Relaxed structures from a DFT study of gaseous SnCl2(NEtMe); name: dichloro(ethylmethylamido)tin

They can include metastable forms and fragments. An ion may have rearranged or come apart. Learned potentials proposed many of the starting structures.

The neutral form of SnCl2(NEtMe) (3 C, 2 Cl, 8 H, 1 N and 1 Sn atoms, doublet), relaxed in ωB97X-D3(BJ):
15
pbc="F F F"
Sn 1.613 0.699 -2.01
Cl 2.751 1.124 0.07
Cl 0.113 2.568 -1.959
C -0.858 0.876 1.11
C -1.085 -0.002 -0.132
N 0.179 -0.476 -0.642
C 0.664 -1.708 -0.086
H -0.226 1.736 0.856
H -1.832 1.24 1.47
H -0.374 0.309 1.918
H -1.559 0.606 -0.916
H -1.736 -0.86 0.115
H -0.024 -2.533 -0.348
H 1.672 -1.936 -0.462
H 0.7 -1.641 1.015

The cation of SnCl2(NEtMe) (3 C, 2 Cl, 8 H, 1 N and 1 Sn atoms, charge +1, singlet), relaxed in ωB97X-D3(BJ):
15
pbc="F F F"
Sn 0.667 -1.122 1.391
Cl 0.13 -3.206 2.012
Cl 2.274 -0.236 2.66
C 0.931 1.719 0.029
C -0.137 0.912 -0.68
N -0.321 -0.432 -0.104
C -1.346 -1.263 -0.757
H 1.921 1.235 -0.038
H 0.677 1.89 1.089
H 1.03 2.709 -0.437
H 0.117 0.783 -1.745
H -1.111 1.428 -0.631
H -2.324 -0.761 -0.693
H -1.426 -2.248 -0.278
H -1.082 -1.409 -1.816

The anion of SnCl2(NEtMe) (3 C, 2 Cl, 8 H, 1 N and 1 Sn atoms, charge -1, singlet), relaxed in ωB97X-D3(BJ):
15
pbc="F F F"
Sn 0.654 -2.001 1.288
Cl 1.557 -0.398 2.937
Cl -1.775 -1.719 1.878
C -0.559 1.477 0.298
C 0.738 0.789 -0.15
N 0.666 -0.65 -0.299
C -0.137 -1.075 -1.422
H -0.877 1.085 1.275
H -1.382 1.304 -0.415
H -0.41 2.568 0.386
H 1.523 1.02 0.587
H 1.07 1.235 -1.115
H -1.213 -0.807 -1.348
H -0.099 -2.176 -1.522
H 0.245 -0.651 -2.377

The neutral form of SnCl(NEtMe) (3 C, 1 Cl, 8 H, 1 N and 1 Sn atoms, singlet), relaxed in ωB97X-D3(BJ):
14
pbc="F F F"
Sn 2.377 -0.55 1.052
Cl 1.525 -2.74 1.419
C -1.026 -0.802 -1.017
C -0.668 -0.362 0.402
N 0.637 0.281 0.496
C 0.648 1.671 0.07
H -1.021 0.044 -1.722
H -2.03 -1.255 -1.042
H -0.303 -1.553 -1.374
H -0.675 -1.241 1.063
H -1.436 0.335 0.787
H 0.351 1.787 -0.988
H -0.039 2.286 0.68
H 1.66 2.1 0.174

The cation of SnCl(NEtMe) (3 C, 1 Cl, 8 H, 1 N and 1 Sn atoms, charge +1, doublet), relaxed in ωB97X-D3(BJ):
14
pbc="F F F"
Sn 2.383 0.365 0.135
Cl 1.995 0.001 2.386
C 0.197 -1.72 -0.712
C -0.656 -0.495 -0.421
N 0.154 0.64 -0.049
C -0.523 1.834 0.381
H 0.882 -1.545 -1.559
H -0.433 -2.576 -0.993
H 0.766 -2.035 0.181
H -1.379 -0.682 0.397
H -1.267 -0.202 -1.297
H -1.414 2.033 -0.236
H -0.86 1.684 1.426
H 0.155 2.7 0.361

The anion of SnCl(NEtMe) (3 C, 1 Cl, 8 H, 1 N and 1 Sn atoms, charge -1, doublet), relaxed in ωB97X-D3(BJ):
14
pbc="F F F"
Sn -0.536 -1.394 1.896
Cl 0.539 -3.077 0.325
C -1.592 -0.026 -1.037
C -0.155 0.322 -0.667
N 0.095 0.28 0.759
C 1.446 0.718 1.034
H -1.757 0.097 -2.122
H -1.822 -1.07 -0.772
H -2.301 0.623 -0.495
H 0.071 1.346 -1.046
H 0.529 -0.362 -1.22
H 1.653 0.678 2.117
H 2.223 0.097 0.528
H 1.608 1.768 0.7
